Relaxed structures from a DFT study of a free-standing 0.43 nm thick (0001) film of WC (P-6m2); 3 atomic layers, both faces W-terminated

They can include metastable forms, forms that only their symmetry keeps from distorting, and reference structures, such as a clean host or a free molecule. Many lattices were held, and may come from another functional.

A film (1 C and 2 W atoms), relaxed in PBEsol:
3
Lattice="2.9164 0 0 1.4582 2.5256 0 0 0 17.8" pbc="T T F"
W 0 0 7.541
C 1.458 0.842 8.9
W 0 0 10.259

A film (1 C and 2 W atoms), relaxed in r2SCAN:
3
Lattice="2.9164 0 0 1.4582 2.5257 0 0 0 17.8" pbc="T T F"
W 0 0 7.531
C 1.458 0.842 8.9
W 0 0 10.269
